Relaxed structures: Fm-3m Ar(100) on P4/mbm KAlF4(001)

2 cells of Ar(100) on 1 of KAlF4(001), with [010] along [100]; the film is strained by −3.8% and −3.8% in the plane and +6.2% along its normal. The learned potential PET-MAD placed the film on the substrate, for up to three pairs of terminations. DFT then relaxed up to 6 Å on each side of the interface, with the rest of the substrate held and the rest of the film rigid, and the same atoms of each slab alone.

The interface (Al6Ar14F24K6), relaxed in r2SCAN+rVV10:
50
Lattice="4.9816 0 0 0 4.9816 0 0 0 51.2" pbc="T T F"
K 4.971 2.484 6.676
F 2.482 2.501 7.33
F 4.96 4.974 7.33
Al 4.971 0 9.103
F 1.517 0.964 9.1
F 4.023 1.542 9.101
Al 2.48 2.493 9.103
F 0.935 3.437 9.103
F 3.441 4.021 9.122
F 4.978 0.007 10.874
F 2.476 2.484 10.874
K 2.491 0 12.184
K 0 2.491 12.184
F 0 0 13.478
F 2.491 2.491 13.478
Al 0 0 15.246
F 1.546 0.945 15.246
F 4.037 1.546 15.246
Al 2.491 2.491 15.246
F 0.945 3.436 15.246
F 3.436 4.037 15.246
F 0 0 17.015
F 2.491 2.491 17.015
K 2.491 0 18.308
K 0 2.491 18.308
F 2.425 2.558 19.626
F 0.074 4.906 19.626
F 4.051 1.55 21.239
Al 0.024 0.018 21.393
F 1.572 0.961 21.387
Al 2.519 2.505 21.393
F 3.462 4.053 21.391
F 0.995 3.475 21.513
F 4.95 0.112 23.159
F 2.611 2.447 23.159
K 2.467 4.945 23.805
Ar 1.304 1.163 27.235
Ar 3.799 3.655 27.301
Ar 3.902 1.165 30.144
Ar 1.41 3.654 30.15
Ar 1.549 1.138 32.949
Ar 4.04 3.629 32.949
Ar 4.04 1.138 35.697
Ar 1.549 3.629 35.697
Ar 1.549 1.138 38.446
Ar 4.04 3.629 38.446
Ar 4.018 1.126 41.359
Ar 1.528 3.616 41.359
Ar 1.523 1.107 44.207
Ar 4.014 3.598 44.207

The strained slab of Fm-3m Ar(100) alone (Ar14), relaxed in r2SCAN+rVV10:
14
Lattice="4.9816 0 0 0 4.9816 0 0 0 32" pbc="T T F"
Ar 4.188 3.454 7.028
Ar 1.687 0.953 7.342
Ar 4.176 1.041 9.984
Ar 1.694 3.567 10.93
Ar 1.737 1.105 13.714
Ar 4.228 3.596 13.714
Ar 4.228 1.105 16.462
Ar 1.737 3.596 16.462
Ar 1.737 1.105 19.211
Ar 4.228 3.596 19.211
Ar 4.206 1.093 22.124
Ar 1.715 3.584 22.124
Ar 1.711 1.074 24.972
Ar 4.202 3.565 24.972
